Relaxed structures from a DFT study of an O vacancy holding one H in amorphous In-Ga-Zn oxide (In:Ga:Zn = 3:2:1)

They can include metastable forms and reference structures, such as a clean host or a free molecule. Learned potentials proposed many of the starting structures, and made any amorphous part.

A periodic cell (Ga24HIn36O101Zn12, charge -1), relaxed in HSE06:
174
Lattice="13.0718 0 0 0 13.0718 0 0 0 13.0718" pbc="T T T"
In 4.599 5.94 0.035
O 8.998 1.53 0.231
In 2.19 12.639 0.226
O 3.59 2.683 0.286
O 2.262 10.545 0.29
O 4.407 12.952 0.306
O 9.489 6.599 0.369
In 12.67 2.654 0.488
O 11.036 3.854 0.463
Ga 11.096 5.684 0.524
Ga 5.945 8.957 0.478
Zn 9.7 8.506 0.569
O 7.82 9.211 0.643
Zn 9.198 3.372 0.815
O 6.586 5.99 0.932
Ga 4.813 1.547 1.051
Ga 1.113 9.39 1.142
O 11.724 0.931 1.237
Ga 2.397 3.699 1.277
O 3.087 5.468 1.342
Ga 5.538 11.871 1.369
O 7.313 12.291 1.39
O 12.706 10.52 1.635
O 1.076 7.626 1.68
O 1.945 0.141 2.212
O 0.679 3.22 2.224
O 11.597 5.969 2.255
O 5.669 8.805 2.293
O 9.853 8.977 2.527
O 8.63 3.908 2.603
O 4.382 11.198 2.559
O 5.16 0.979 2.735
In 7.204 5.389 2.829
O 3.147 3.314 3.032
In 7.684 9.038 3.027
O 2.023 9.768 2.973
O 10.405 12.255 3.015
Zn 8.427 12.613 2.997
Ga 11.5 0.645 3.055
Ga 4.026 9.319 3.175
In 11.287 10.337 3.193
In 1.186 11.65 3.339
In 12.601 4.593 3.485
In 3.42 5.559 3.503
O 8.318 6.968 3.48
O 11.143 2.41 3.619
O 3.362 7.619 3.621
In 1.575 1.867 3.697
In 10.518 7.167 3.669
O 5.499 4.815 3.812
In 1.194 7.876 3.806
O 7.715 11.004 3.828
O 8.426 1.262 3.932
Ga 9.355 2.833 3.903
O 13.067 0.48 4.056
O 1.225 5.761 4.078
O 12.174 8.509 4.066
In 4.837 2.554 4.173
In 4.252 12.338 4.239
O 12.655 11.12 4.607
O 3.235 1.214 4.823
O 11.3 5.538 4.823
O 4.408 10.064 4.839
O 0.356 3.256 5.088
O 7.278 8.843 5.156
O 2.348 11.719 5.195
In 7.111 1.485 5.55
O 3.43 4.862 5.479
Zn 7.99 7.12 5.622
Ga 7.881 10.589 5.609
O 9.699 3.228 5.692
Zn 12.644 9.535 5.847
In 11.631 2.396 5.858
O 9.857 7.524 5.859
Zn 2.76 9.86 5.915
Ga 12.775 12.549 5.926
In 1.462 4.847 6.039
O 1.331 8.564 5.975
Zn 5.516 9.077 6.047
O 11.138 0.368 6.141
In 5.382 5.23 6.134
O 7.441 5.354 6.075
O 9.615 10.471 6.208
O 4.967 12.772 6.192
O 7.806 12.592 6.276
O 5.129 7.251 6.427
Ga 11.295 6.397 6.456
In 2.857 0.117 6.681
O 0.842 0.737 6.728
H 5.087 3.345 6.728
O 12.997 5.738 7.115
O 11.908 8.193 7.173
O 12.672 11.123 7.15
In 9.789 12.288 7.196
In 8.727 4.269 7.252
O 6.674 10.409 7.265
Ga 6.26 12.199 7.333
O 7.688 2.432 7.417
O 3.859 9.303 7.522
In 9.967 8.883 7.613
O 10.374 5.474 7.82
O 2.016 4.02 7.9
In 0.676 7.664 7.932
O 12.007 2.675 7.956
Ga 4.196 7.383 7.997
O 3.109 1.532 8.21
In 0.98 2.212 8.255
In 4.035 3.415 8.271
O 4.797 5.449 8.343
O 8.133 8.143 8.345
O 2.488 6.876 8.453
O 2.938 12.005 8.484
O 10.376 10.656 8.821
O 6.57 0.055 8.856
O 9.382 0.281 8.909
Ga 12.205 11.099 8.913
Ga 6.948 1.854 8.987
In 11.951 4.743 9.012
Ga 3.673 10.4 8.969
O 8.067 4.94 9.285
In 6.744 9.349 9.279
In 10.9 1.512 9.511
O 5.702 3.087 9.493
O 5.269 7.779 9.544
O 12.243 12.856 9.523
Zn 8.906 6.817 9.616
O 0.03 6.539 9.686
Ga 2.976 0.337 9.77
In 1.917 5.385 9.843
O 10.444 7.936 9.812
O 5.289 10.776 9.806
In 6.143 5.75 9.893
O 13.014 9.756 9.862
Zn 8.09 12.316 9.922
O 10.445 3.513 9.96
O 1.322 1.239 10.102
O 0.41 3.789 10.105
O 2.8 9.354 10.164
O 3.022 3.581 10.483
Zn 9.855 9.686 10.538
O 8.004 2.106 10.552
Ga 8.78 3.804 10.602
O 8.075 10.439 10.632
O 4.474 0.924 10.684
Zn 3.794 8 10.994
In 12.18 7.977 11.043
O 7.552 6.879 11.099
Ga 13.063 0.315 11.156
O 2.764 12.118 11.226
Ga 1.526 2.881 11.349
In 1.454 10.326 11.346
In 4.793 2.888 11.424
In 5.024 12.117 11.416
O 11.481 1.284 11.594
O 5.422 4.877 11.61
O 2.728 6.387 11.581
O 7.166 12.756 11.634
O 0.133 11.861 12.145
Ga 7.543 1.371 12.236
O 10.809 9.287 12.242
O 8.431 4.297 12.307
O 12.284 6.312 12.385
O 0.685 8.624 12.355
O 1.022 1.432 12.535
O 4.832 7.915 12.623
Ga 7.892 6.025 12.674
In 8.013 11.159 12.805
O 10.015 11.867 12.781
O 1.194 4.093 12.861
O 5.734 10.698 12.919
Ga 10.491 0.528 13.002
O 6.129 2.204 12.976
In 1.198 6.5 13.031
Zn 11.731 10.857 12.998

A periodic cell (Ga24HIn36O101Zn12, charge +1), relaxed in r2SCAN:
174
Lattice="13.0718 0 0 0 13.0718 0 0 0 13.0718" pbc="T T T"
O 8.977 1.525 0.257
O 3.609 2.821 0.257
In 2.374 12.795 0.342
In 12.612 2.606 0.389
O 9.429 6.584 0.375
O 2.117 10.703 0.378
O 10.995 3.849 0.499
Ga 11.045 5.68 0.536
Ga 5.883 8.987 0.47
O 4.519 0.164 0.571
Zn 9.639 8.482 0.63
O 7.76 9.212 0.644
Zn 9.145 3.387 0.787
O 6.463 5.96 0.886
Ga 5.034 1.925 1.056
O 11.707 0.884 1.221
Ga 2.307 3.718 1.212
O 2.913 5.547 1.197
Ga 1.016 9.469 1.22
Ga 5.472 11.879 1.453
O 7.255 12.273 1.497
O 12.577 10.559 1.626
O 0.99 7.684 1.756
O 0.61 3.224 2.149
O 1.836 0.27 2.276
O 11.578 6.008 2.261
O 5.613 8.832 2.288
O 4.17 11.194 2.494
O 5.781 2.516 2.562
O 8.606 4.002 2.558
O 9.796 8.976 2.557
In 7.041 5.342 2.784
Ga 11.415 0.684 3.025
In 7.623 9.021 3.047
O 1.901 9.826 3.018
O 2.964 3.568 3.097
Ga 3.963 9.387 3.126
O 10.306 12.306 3.085
Zn 8.309 12.62 3.112
In 11.212 10.384 3.216
In 3.347 5.735 3.28
In 12.565 4.572 3.401
O 8.241 6.922 3.425
In 1.222 11.737 3.42
H 5.676 0.159 3.642
O 11.09 2.49 3.559
O 3.27 7.725 3.622
In 1.506 1.909 3.692
In 10.476 7.159 3.678
Ga 9.289 2.901 3.809
O 5.289 5.141 3.897
In 1.109 7.98 3.895
O 7.747 10.953 3.941
O 8.386 1.305 4.029
O 12.917 0.584 4.138
O 12.102 8.549 4.114
In 4.614 2.687 4.186
O 1.349 5.807 4.209
In 4.481 12.178 4.41
O 12.624 11.174 4.648
O 3.192 1.232 4.767
O 11.381 5.495 4.848
O 4.418 10.042 4.829
O 0.361 3.309 5.025
O 7.224 8.762 5.197
O 2.391 11.721 5.221
Zn 8.033 7.076 5.513
O 9.66 3.152 5.684
Ga 7.93 10.47 5.712
In 11.695 2.43 5.798
O 9.869 7.459 5.814
Zn 12.499 9.577 5.885
Zn 2.74 9.877 5.924
Ga 12.609 12.638 5.888
O 7.535 5.314 5.987
O 10.845 0.458 6.131
In 8.672 1.196 6.068
O 4.739 3.434 6.098
In 1.263 4.932 6.073
In 5.502 5.35 6.067
O 1.242 8.684 6.056
Zn 5.486 9.044 6.069
O 4.787 7.243 6.25
O 9.66 10.235 6.296
O 4.865 12.677 6.449
Ga 11.319 6.412 6.463
O 7.976 12.375 6.467
In 2.788 0.136 6.667
O 0.719 0.765 6.702
O 11.882 8.194 7.193
O 12.242 11.273 7.183
In 8.762 4.332 7.299
O 12.922 5.761 7.253
O 6.652 10.34 7.29
In 10.085 11.918 7.424
Ga 6.295 12.17 7.395
O 7.893 2.426 7.537
O 3.832 9.32 7.517
O 2.065 4.023 7.691
In 9.941 8.701 7.752
O 11.952 2.711 7.897
O 10.337 5.561 7.852
Ga 4.09 7.391 7.945
In 4.053 3.363 8.098
O 3.036 1.532 8.204
O 4.81 5.415 8.189
In 0.634 7.923 8.163
In 0.937 2.249 8.256
O 2.404 6.854 8.398
O 8.059 8.032 8.395
O 2.735 11.987 8.537
O 6.632 0.024 8.918
O 9.431 0.201 8.872
Ga 3.638 10.445 8.947
Ga 6.976 1.814 8.997
In 11.924 4.807 9.041
O 10.437 10.512 9.041
Ga 12.261 11.069 9.063
O 5.706 3.066 9.332
O 8.045 4.943 9.297
In 6.702 9.331 9.291
In 10.879 1.527 9.494
O 5.198 7.751 9.472
O 12.255 12.889 9.461
O 0.088 9.571 9.634
Zn 8.867 6.774 9.723
Ga 2.945 0.323 9.778
In 1.903 5.396 9.839
In 6.12 5.782 9.794
O 0.028 6.552 9.781
O 5.257 10.805 9.782
O 10.411 7.863 9.876
Zn 8.149 12.271 9.944
O 10.465 3.54 9.985
O 0.436 3.742 9.965
O 1.302 1.23 10.113
O 2.789 9.367 10.152
O 2.99 3.577 10.377
O 8.088 2.084 10.507
O 4.476 0.928 10.633
Ga 8.784 3.813 10.603
Zn 9.752 9.593 10.67
O 8.013 10.41 10.664
Zn 3.79 8.014 10.954
O 7.466 6.917 11.117
In 12.153 7.953 11.12
Ga 13.05 0.264 11.157
Ga 1.527 2.823 11.291
In 4.771 2.913 11.284
O 2.829 12.161 11.337
In 1.528 10.352 11.413
In 5.072 12.159 11.41
O 5.378 4.899 11.479
O 11.487 1.289 11.61
O 2.712 6.411 11.56
O 7.186 12.755 11.652
O 12.962 11.625 11.773
Ga 7.581 1.39 12.18
O 8.398 4.312 12.291
O 10.77 9.212 12.296
O 12.289 6.293 12.444
O 0.684 8.663 12.389
O 1.029 1.298 12.548
O 4.763 7.955 12.61
O 6.178 2.334 12.743
O 1.128 3.989 12.75
Ga 7.82 6.029 12.673
O 9.966 11.849 12.761
In 7.966 11.176 12.877
Ga 10.455 0.504 12.997
In 4.517 5.931 12.975
O 5.644 10.768 12.955
Zn 11.662 10.827 12.99
In 1.199 6.596 13.067

A periodic cell (Ga24HIn36O101Zn12, charge +1), relaxed in HSE06:
174
Lattice="13.0718 0 0 0 13.0718 0 0 0 13.0718" pbc="T T T"
In 1.213 6.661 0.004
O 8.969 1.532 0.231
O 3.584 2.801 0.257
In 2.356 12.811 0.349
In 12.615 2.594 0.401
O 9.444 6.579 0.361
O 2.079 10.736 0.384
O 11.012 3.854 0.497
Ga 11.063 5.682 0.535
Ga 5.905 8.995 0.475
O 4.491 0.149 0.588
Zn 9.637 8.48 0.636
O 7.773 9.237 0.632
Zn 9.159 3.389 0.785
O 6.479 5.937 0.874
Ga 5.005 1.913 1.054
O 11.679 0.895 1.217
Ga 2.299 3.723 1.201
O 2.921 5.545 1.183
Ga 0.997 9.501 1.239
Ga 5.461 11.875 1.453
O 7.244 12.254 1.51
O 12.538 10.543 1.592
O 0.989 7.714 1.758
O 0.602 3.237 2.153
O 1.806 0.268 2.29
O 11.567 6.013 2.265
O 5.655 8.82 2.293
O 4.188 11.155 2.504
O 5.726 2.449 2.586
O 8.562 3.978 2.558
O 9.803 8.986 2.572
In 7.054 5.376 2.779
Ga 11.404 0.685 3.024
O 1.888 9.836 3.023
O 2.954 3.585 3.091
In 7.642 9.028 3.072
Ga 3.997 9.361 3.126
O 10.312 12.297 3.098
Zn 8.306 12.604 3.126
In 11.237 10.395 3.205
In 3.351 5.728 3.266
In 12.574 4.601 3.392
O 8.261 6.93 3.427
In 1.279 11.744 3.464
H 5.642 0.134 3.637
O 11.046 2.477 3.553
O 3.268 7.717 3.573
In 1.476 1.919 3.693
In 10.502 7.186 3.687
Ga 9.253 2.883 3.808
O 5.302 5.178 3.879
In 1.124 7.99 3.892
O 7.739 10.943 3.97
O 8.364 1.291 4.056
O 12.119 8.576 4.107
O 12.885 0.626 4.162
In 4.572 2.672 4.193
O 1.363 5.816 4.21
In 4.525 12.112 4.432
O 12.657 11.201 4.637
O 3.135 1.276 4.792
O 11.419 5.536 4.841
O 4.435 10 4.835
O 0.32 3.324 5.006
O 7.233 8.756 5.212
O 2.456 11.714 5.23
Zn 8.064 7.076 5.515
O 9.644 3.152 5.678
Ga 7.93 10.463 5.737
In 11.669 2.428 5.773
O 9.89 7.47 5.814
Zn 12.522 9.586 5.883
Zn 2.759 9.857 5.943
Ga 12.604 12.651 5.893
O 7.525 5.338 6.026
O 1.251 8.674 6.045
In 8.67 1.192 6.08
O 4.762 3.447 6.082
In 1.229 4.922 6.054
In 5.502 5.359 6.051
Zn 5.497 9.011 6.088
O 10.838 0.463 6.151
O 4.755 7.227 6.261
O 9.648 10.239 6.335
O 4.883 12.692 6.442
Ga 11.325 6.417 6.467
O 7.984 12.377 6.485
In 2.811 0.147 6.664
O 0.744 0.735 6.711
O 11.891 8.193 7.192
O 12.235 11.273 7.171
In 8.754 4.328 7.297
O 12.934 5.773 7.256
O 6.64 10.349 7.291
In 10.094 11.918 7.441
Ga 6.302 12.18 7.395
O 7.899 2.424 7.541
O 3.831 9.307 7.544
O 2.068 3.992 7.623
O 10.352 5.523 7.825
In 9.967 8.712 7.767
O 11.974 2.693 7.869
Ga 4.086 7.372 7.966
In 4.045 3.376 8.068
O 3.046 1.538 8.205
In 0.953 2.241 8.233
O 4.822 5.415 8.187
In 0.626 7.898 8.168
O 8.08 8.074 8.409
O 2.403 6.858 8.457
O 2.772 11.996 8.535
O 6.634 0.039 8.91
O 9.449 0.193 8.885
Ga 6.959 1.828 8.99
In 11.93 4.784 9.015
Ga 3.647 10.446 8.963
O 10.465 10.512 9.045
Ga 12.284 11.062 9.055
O 5.672 3.058 9.32
O 8.048 4.941 9.293
In 6.704 9.346 9.291
O 12.276 12.89 9.433
In 10.905 1.513 9.467
O 5.216 7.745 9.475
O 0.113 9.556 9.599
Zn 8.851 6.793 9.726
Ga 2.948 0.328 9.777
In 6.118 5.764 9.798
O 0.007 6.537 9.785
O 5.267 10.809 9.79
O 10.466 3.515 9.948
O 0.445 3.749 9.935
In 1.884 5.41 9.888
O 10.417 7.858 9.872
Zn 8.136 12.291 9.954
O 1.303 1.239 10.107
O 2.823 9.399 10.202
O 2.973 3.592 10.385
O 8.052 2.095 10.505
O 4.47 0.924 10.648
Ga 8.795 3.8 10.585
Zn 9.751 9.598 10.662
O 8.013 10.42 10.656
Zn 3.816 8.019 10.963
Ga 13.046 0.253 11.142
O 7.459 6.889 11.118
In 12.15 7.946 11.119
Ga 1.513 2.813 11.275
In 4.75 2.912 11.275
O 2.823 12.171 11.344
In 1.53 10.36 11.424
In 5.056 12.154 11.416
O 5.344 4.898 11.47
O 11.479 1.267 11.586
O 2.704 6.432 11.582
O 12.939 11.599 11.706
O 7.166 12.762 11.665
Ga 7.558 1.404 12.176
O 8.421 4.305 12.273
O 10.761 9.197 12.283
O 0.671 8.682 12.38
O 1.003 1.262 12.541
O 12.319 6.311 12.467
O 4.784 7.952 12.629
O 6.145 2.328 12.741
O 1.112 3.94 12.742
Ga 7.838 6.011 12.667
O 9.952 11.857 12.76
In 7.96 11.195 12.88
Ga 10.444 0.511 12.977
In 4.532 5.939 12.978
O 5.637 10.769 12.958
Zn 11.649 10.821 12.951

A periodic cell (Ga24HIn36O101Zn12, charge +1), relaxed in r2SCAN:
174
Lattice="13.0718 0 0 0 13.0718 0 0 0 13.0718" pbc="T T T"
In 1.194 6.505 0.014
O 9.018 1.531 0.282
O 3.615 2.691 0.312
O 2.268 10.566 0.328
In 2.257 12.658 0.257
In 12.639 2.651 0.439
O 9.471 6.609 0.362
O 4.457 12.978 0.355
O 11.009 3.865 0.456
Ga 11.081 5.692 0.529
Ga 5.938 8.899 0.464
Zn 9.711 8.505 0.576
O 7.814 9.178 0.649
Zn 9.165 3.406 0.76
O 6.535 6.091 0.879
Ga 4.85 1.578 1.119
Ga 1.125 9.39 1.181
O 11.758 0.914 1.254
Ga 2.366 3.684 1.268
O 3.007 5.485 1.307
Ga 5.572 11.785 1.323
O 7.315 12.307 1.365
O 1.036 7.63 1.74
O 12.716 10.57 1.705
O 0.642 3.213 2.213
O 11.612 5.981 2.26
O 5.649 8.769 2.286
O 2.159 0.086 2.371
O 8.623 3.996 2.528
O 9.844 8.966 2.514
O 4.417 11.158 2.522
In 7.182 5.464 2.752
O 5.094 1.133 2.864
O 3.092 3.36 3.037
In 7.667 9.043 3.008
O 2.015 9.774 2.999
O 10.354 12.29 3.007
Zn 8.387 12.643 2.984
Ga 11.452 0.674 3.06
Ga 4.029 9.32 3.196
In 11.197 10.348 3.232
In 1.017 11.615 3.292
In 12.595 4.59 3.492
In 3.385 5.551 3.48
O 8.316 6.987 3.485
O 11.128 2.457 3.622
In 10.511 7.153 3.673
O 3.351 7.602 3.668
O 8.351 1.34 3.805
In 1.505 1.93 3.76
Ga 9.332 2.897 3.788
O 5.482 4.894 3.776
O 7.764 11.008 3.816
In 3.872 12.612 3.836
In 1.181 7.889 3.86
O 13.044 0.46 4.011
O 12.158 8.5 4.102
O 1.276 5.738 4.161
In 4.755 2.729 4.325
O 12.553 11.12 4.649
O 11.248 5.455 4.848
O 4.368 10.084 4.841
O 3.181 1.298 4.93
O 0.323 3.252 5.121
O 2.277 11.756 5.132
O 7.261 8.845 5.154
O 3.565 4.485 5.52
In 7.401 1.65 5.63
Zn 8.016 7.148 5.608
Ga 7.89 10.585 5.592
O 9.483 3.129 5.652
O 9.878 7.529 5.846
In 11.525 2.452 5.865
Zn 12.591 9.546 5.881
Zn 2.739 9.893 5.855
Ga 12.68 12.571 5.915
In 5.416 5.353 6.035
O 1.311 8.612 6.01
Zn 5.502 9.132 6.011
O 11.051 0.406 6.086
H 5.092 0.696 6.125
In 1.506 4.805 6.078
O 7.458 5.383 6.05
O 9.615 10.463 6.215
O 7.833 12.667 6.288
O 4.936 12.812 6.252
Ga 11.323 6.406 6.449
O 5.014 7.31 6.361
In 2.708 0.045 6.682
O 0.743 0.75 6.737
O 13.013 5.751 7.112
O 11.903 8.2 7.2
O 6.671 10.436 7.236
O 12.568 11.168 7.173
In 9.823 12.262 7.244
In 8.727 4.329 7.285
Ga 6.346 12.222 7.365
O 3.824 9.342 7.506
O 7.726 2.493 7.554
In 9.956 8.872 7.638
O 10.377 5.503 7.818
O 1.961 4.004 7.947
Ga 4.118 7.47 7.936
O 11.928 2.704 7.956
In 0.687 7.695 7.957
O 4.883 5.27 8.142
O 3.121 1.517 8.163
In 0.899 2.196 8.277
O 8.096 8.108 8.313
In 3.933 3.412 8.438
O 2.494 6.783 8.402
O 2.888 12.001 8.49
O 6.558 0.038 8.916
O 9.356 0.299 8.935
O 10.345 10.668 8.862
In 11.93 4.758 9.033
Ga 3.638 10.401 8.977
Ga 12.184 11.11 8.959
Ga 6.966 1.829 9.072
O 8.067 4.968 9.301
In 6.728 9.302 9.295
O 5.692 3.067 9.497
O 5.208 7.697 9.479
In 10.866 1.537 9.571
Zn 8.893 6.833 9.64
O 12.227 12.88 9.557
O 0.021 6.548 9.703
Ga 2.993 0.331 9.773
In 6.12 5.725 9.819
O 10.428 7.945 9.82
O 5.27 10.73 9.801
In 1.851 5.387 9.896
O 13.005 9.749 9.873
Zn 8.128 12.284 9.949
O 10.435 3.546 10.015
O 1.342 1.226 10.117
O 0.383 3.737 10.118
O 2.735 9.3 10.109
O 3.034 3.579 10.499
O 8.008 2.109 10.622
Ga 8.758 3.824 10.627
Zn 9.853 9.687 10.571
O 8.063 10.414 10.641
O 4.48 0.934 10.698
Zn 3.764 7.992 10.964
O 7.491 6.951 11.063
In 12.177 7.986 11.071
Ga 0.002 0.298 11.189
O 2.809 12.09 11.226
Ga 1.54 2.835 11.354
In 1.468 10.321 11.368
In 5.055 12.11 11.406
In 4.826 2.879 11.481
O 5.408 4.887 11.565
O 2.707 6.384 11.587
O 7.178 12.744 11.641
O 11.526 1.327 11.654
O 0.134 11.838 12.162
Ga 7.557 1.337 12.302
O 8.364 4.346 12.308
O 10.82 9.295 12.266
O 12.288 6.302 12.392
O 0.696 8.63 12.402
O 1.083 1.369 12.581
Ga 7.862 6.095 12.635
O 4.772 7.933 12.59
O 1.182 4.046 12.833
In 8.034 11.123 12.801
O 10.031 11.864 12.762
O 5.747 10.655 12.88
Ga 10.502 0.52 13.035
O 6.168 2.222 13.045
Zn 11.741 10.861 13.033
In 4.54 5.944 13.058

A periodic cell (Ga24HIn36O101Zn12, charge +1), relaxed in HSE06:
174
Lattice="13.0718 0 0 0 13.0718 0 0 0 13.0718" pbc="T T T"
In 1.193 6.54 0.008
In 2.233 12.658 0.246
O 9.009 1.537 0.253
O 3.605 2.696 0.303
O 9.486 6.605 0.345
O 2.261 10.576 0.333
O 11.026 3.872 0.445
O 4.44 12.973 0.368
In 12.645 2.657 0.46
Ga 11.099 5.697 0.512
Ga 5.945 8.921 0.466
Zn 9.703 8.505 0.566
O 7.816 9.204 0.645
Zn 9.185 3.402 0.77
O 6.557 6.033 0.888
Ga 4.839 1.584 1.097
O 11.734 0.933 1.244
Ga 1.124 9.401 1.187
Ga 2.37 3.698 1.263
O 3.043 5.481 1.305
Ga 5.567 11.788 1.331
O 7.311 12.29 1.388
O 1.05 7.637 1.734
O 12.719 10.575 1.711
O 0.634 3.225 2.223
O 11.621 5.983 2.244
O 5.663 8.789 2.283
O 2.135 0.069 2.354
O 9.851 8.964 2.518
O 8.622 3.961 2.55
O 4.454 11.175 2.574
O 5.066 1.168 2.847
In 7.197 5.436 2.764
Ga 11.459 0.657 3.049
O 3.073 3.371 3.038
In 7.675 9.035 3.012
O 2.018 9.776 2.999
O 10.365 12.275 3.009
Zn 8.391 12.626 3.012
Ga 4.038 9.319 3.204
In 11.21 10.343 3.222
In 1.018 11.604 3.311
In 12.612 4.621 3.489
In 3.401 5.551 3.474
O 8.328 6.975 3.466
O 11.113 2.41 3.642
O 3.353 7.592 3.63
In 10.53 7.166 3.654
In 1.478 1.937 3.757
Ga 9.332 2.873 3.825
O 5.49 4.896 3.783
In 1.198 7.883 3.846
O 7.79 10.977 3.835
In 3.828 12.669 3.781
O 8.336 1.331 3.854
O 13.05 0.449 3.996
O 12.173 8.506 4.082
O 1.293 5.735 4.161
In 4.726 2.742 4.32
O 12.548 11.118 4.657
O 11.267 5.5 4.815
O 3.156 1.309 4.914
O 4.364 10.022 4.858
O 0.306 3.251 5.105
O 2.304 11.759 5.118
O 7.262 8.817 5.151
O 3.577 4.481 5.512
In 7.307 1.641 5.617
Zn 8.046 7.123 5.579
Ga 7.879 10.549 5.606
O 9.539 3.163 5.668
In 11.532 2.421 5.868
O 9.888 7.539 5.854
Zn 12.614 9.528 5.878
Zn 2.745 9.882 5.867
Ga 12.686 12.541 5.946
O 1.323 8.579 5.988
Zn 5.508 9.09 6.012
O 11.071 0.381 6.135
H 5.063 0.707 6.134
In 1.513 4.766 6.055
In 5.411 5.352 6.056
O 7.447 5.379 6.063
O 9.589 10.471 6.254
O 7.804 12.683 6.287
O 4.915 12.828 6.271
Ga 11.316 6.398 6.437
O 4.982 7.291 6.387
In 2.711 0.038 6.677
O 0.755 0.74 6.724
O 13.021 5.727 7.07
O 11.913 8.185 7.199
O 6.655 10.439 7.224
O 12.667 11.133 7.188
In 9.77 12.282 7.239
In 8.724 4.321 7.278
Ga 6.328 12.223 7.357
O 7.699 2.499 7.519
O 3.803 9.34 7.538
In 9.974 8.875 7.649
O 10.395 5.465 7.792
O 1.953 3.986 7.925
In 0.694 7.612 7.889
O 11.957 2.682 7.952
Ga 4.111 7.483 7.966
O 3.114 1.518 8.158
O 4.895 5.247 8.153
In 0.914 2.179 8.265
O 8.109 8.155 8.344
O 2.498 6.779 8.438
In 3.91 3.418 8.453
O 2.899 12.011 8.493
O 10.369 10.677 8.844
O 6.563 0.045 8.9
O 9.363 0.297 8.942
Ga 6.954 1.838 9.046
In 11.933 4.737 9.015
Ga 3.633 10.411 8.998
Ga 12.198 11.118 8.951
O 8.068 4.971 9.293
In 6.727 9.328 9.3
O 5.663 3.043 9.491
O 5.223 7.699 9.487
O 12.244 12.887 9.548
In 10.881 1.524 9.552
O 0.006 6.548 9.671
Zn 8.876 6.864 9.662
Ga 2.985 0.337 9.774
In 6.122 5.72 9.823
O 10.432 7.956 9.821
O 5.272 10.744 9.809
In 1.832 5.405 9.925
O 12.98 9.799 9.946
O 10.431 3.526 9.976
Zn 8.108 12.304 9.96
O 1.339 1.243 10.116
O 0.386 3.77 10.123
O 2.757 9.329 10.159
O 3.018 3.591 10.499
O 7.989 2.12 10.597
Ga 8.766 3.819 10.608
Zn 9.866 9.712 10.563
O 8.067 10.43 10.646
O 4.465 0.931 10.708
Zn 3.776 7.995 10.985
O 7.487 6.916 11.079
In 12.183 8.003 11.055
Ga 13.07 0.309 11.186
O 2.799 12.102 11.232
Ga 1.525 2.851 11.356
In 1.46 10.331 11.386
In 5.04 12.117 11.417
In 4.807 2.881 11.469
O 11.512 1.316 11.631
O 5.379 4.887 11.551
O 2.693 6.397 11.598
O 7.163 12.755 11.655
O 0.147 11.869 12.185
Ga 7.548 1.361 12.277
O 8.392 4.33 12.295
O 10.821 9.302 12.263
O 12.303 6.325 12.382
O 0.687 8.644 12.411
O 1.066 1.388 12.574
Ga 7.877 6.065 12.643
O 4.807 7.917 12.602
O 1.177 4.05 12.846
In 8.032 11.147 12.809
O 10.025 11.874 12.769
O 5.736 10.668 12.886
Ga 10.494 0.532 13.016
O 6.148 2.223 13.019
Zn 11.744 10.868 13.022
In 4.57 5.94 13.07
